Relaxed surfaces of MnCrCAl (Pmma)

Miller indices refer to the conventional cell with roughly a = 12.8 Å, b = 2.9 Å, c = 5.0 Å. A slab's termination, or an adsorbate's site, needn't be the most stable one. Unless it was free, the lattice is the bulk crystal's, which may come from another functional.

A (001) slab (16 Al, 16 C, 16 Cr and 16 Mn atoms, net moment 3.6 μB), relaxed in r2SCAN with the first 38 atoms held:
64
Lattice="2.874 0 0 0 12.8802 0 0 0 34.5566" pbc="T T F"
Mn 0 1.147 11.896
Mn 0 5.293 11.896
Al 0 9.66 12.035
Al 1.437 3.22 12.73
Cr 1.437 7.535 12.779
Cr 1.437 11.785 12.779
C 0 0 13.586
C 0 6.44 13.586
Cr 1.437 1.095 14.392
Cr 1.437 5.345 14.392
Al 1.437 9.66 14.441
Al 0 3.22 15.136
Mn 0 7.587 15.275
Mn 0 11.733 15.275
C 1.437 0 16.033
C 1.437 6.44 16.033
Mn 0 1.147 16.792
Mn 0 5.293 16.792
Al 0 9.66 16.931
Al 1.437 3.22 17.626
Cr 1.437 7.535 17.675
Cr 1.437 11.785 17.675
C 0 0 18.481
C 0 6.44 18.481
Cr 1.437 1.095 19.287
Cr 1.437 5.345 19.287
Al 1.437 9.66 19.337
Al 0 3.22 20.031
Mn 0 7.587 20.17
Mn 0 11.733 20.17
C 1.437 0 20.929
C 1.437 6.44 20.929
Mn 0 1.147 21.687
Mn 0 5.293 21.687
Al 0 9.66 21.826
Al 1.437 3.22 22.521
Cr 1.437 7.535 22.57
Cr 1.437 11.785 22.57
Al 0 9.66 7.12
Cr 1.437 7.529 7.914
Cr 1.437 11.792 7.914
C 0 0.06 8.62
C 0 6.38 8.62
Cr 1.437 1.071 9.509
Cr 1.437 5.369 9.509
Al 1.437 9.66 9.533
Al 0 3.22 10.152
Mn 0 7.59 10.385
Mn 0 11.73 10.385
C 1.437 0.026 11.145
C 1.437 6.414 11.145
C 0 0.008 23.375
C 0 6.432 23.375
Cr 1.437 1.105 24.185
Cr 1.437 5.335 24.185
Al 1.437 9.66 24.313
Al 0 3.22 24.878
Mn 0 7.552 25.061
Mn 0 11.768 25.061
C 1.437 6.569 25.9
C 1.437 12.751 25.9
Mn 0 1.094 26.525
Mn 0 5.346 26.525
Al 1.437 3.22 27.274

A (101) slab (24 Al, 24 C, 24 Cr and 24 Mn atoms), relaxed in r2SCAN with the first 36 atoms held:
96
Lattice="2.874 0 0 0 27.5582 0 0 0 27.9795" pbc="T T F"
Cr 1.437 8.761 11.687
Mn 0 11.171 11.716
Cr 1.437 22.541 11.687
Mn 0 24.95 11.716
Cr 1.437 2.169 12.468
Al 0 13.697 12.528
Cr 1.437 15.948 12.468
Al 0 27.476 12.528
C 0 3.479 12.833
C 1.437 10.368 12.833
C 0 17.258 12.833
C 1.437 24.147 12.833
Al 0 7.039 13.138
Al 0 20.818 13.138
Cr 1.437 4.788 13.197
Cr 1.437 18.568 13.197
Mn 0 9.566 13.949
Mn 0 23.345 13.949
Cr 1.437 11.975 13.978
Cr 1.437 25.754 13.978
Al 1.437 0.773 14.776
Mn 0 3.007 14.819
Al 1.437 14.552 14.776
Mn 0 16.786 14.819
C 1.437 4.348 15.121
C 0 11.238 15.121
C 1.437 18.127 15.121
C 0 25.017 15.121
Mn 0 5.69 15.422
Mn 0 19.469 15.422
Al 1.437 7.924 15.465
Al 1.437 21.703 15.465
Cr 1.437 10.501 16.263
Mn 0 12.91 16.292
Cr 1.437 24.28 16.263
Mn 0 26.689 16.292
Mn 0 9.391 7.244
Mn 0 23.17 7.244
Cr 1.437 0.509 7.937
Al 0 12.033 7.915
Cr 1.437 14.288 7.937
Al 0 25.812 7.915
C 0 1.84 8.19
C 1.437 8.467 8.247
C 0 15.619 8.19
C 1.437 22.246 8.247
Al 0 5.28 8.589
Al 0 19.059 8.589
Cr 1.437 3.085 8.668
Cr 1.437 16.865 8.668
Mn 0 7.817 9.336
Mn 0 21.596 9.336
Cr 1.437 10.229 9.38
Cr 1.437 24.008 9.38
Al 1.437 12.806 10.194
Al 1.437 26.585 10.194
Mn 0 1.271 10.26
Mn 0 15.051 10.26
C 0 9.509 10.534
C 0 23.289 10.534
C 1.437 2.663 10.556
C 1.437 16.442 10.556
Mn 0 3.953 10.893
Al 1.437 6.18 10.87
Mn 0 17.732 10.893
Al 1.437 19.959 10.87
Cr 1.437 3.915 17.029
Cr 1.437 17.694 17.029
Al 0 1.661 17.133
Al 0 15.44 17.133
C 0 5.222 17.397
C 1.437 12.12 17.378
C 0 19.002 17.397
C 1.437 25.9 17.378
Al 0 8.771 17.718
Al 0 22.55 17.718
Cr 1.437 6.518 17.768
Cr 1.437 20.297 17.768
Mn 0 11.266 18.522
Mn 0 25.046 18.522
Cr 1.437 13.709 18.655
Cr 1.437 27.489 18.655
Al 1.437 2.539 19.345
Al 1.437 16.318 19.345
Mn 0 4.746 19.362
Mn 0 18.525 19.362
C 1.437 5.964 19.808
C 0 12.946 19.8
C 1.437 19.743 19.808
C 0 26.725 19.8
Mn 0 7.325 19.971
Mn 0 21.104 19.971
Al 1.437 9.563 20.088
Al 1.437 23.342 20.088
Cr 1.437 12.07 20.833
Cr 1.437 25.849 20.833

A (100) slab (8 Al, 8 C, 8 Cr and 8 Mn atoms), relaxed in r2SCAN with the first 12 atoms held:
32
Lattice="2.874 0 0 0 9.791 0 0 0 25.087" pbc="T T F"
C 0 0 10.36
C 1.437 2.448 10.36
C 0 4.895 10.36
C 1.437 7.343 10.36
Mn 0 1.689 11.507
Cr 1.437 4.089 11.455
Mn 0 6.585 11.507
Cr 1.437 8.985 11.455
Al 1.437 0.856 13.58
Al 0 3.345 13.58
Al 1.437 5.751 13.58
Al 0 8.241 13.58
Al 0 1.562 7.087
Al 1.437 4.039 7.087
Al 0 6.457 7.087
Al 1.437 8.935 7.087
Cr 1.437 0.802 9.248
Mn 0 3.201 9.209
Cr 1.437 5.698 9.248
Mn 0 8.097 9.209
Mn 0 1.677 15.671
Cr 1.437 4.089 15.702
Mn 0 6.573 15.671
Cr 1.437 8.984 15.702
C 0 4.89 16.837
C 0 9.785 16.837
C 1.437 2.474 16.874
C 1.437 7.37 16.874
Mn 0 3.211 17.932
Mn 0 8.106 17.932
Cr 1.437 0.788 17.952
Cr 1.437 5.684 17.952
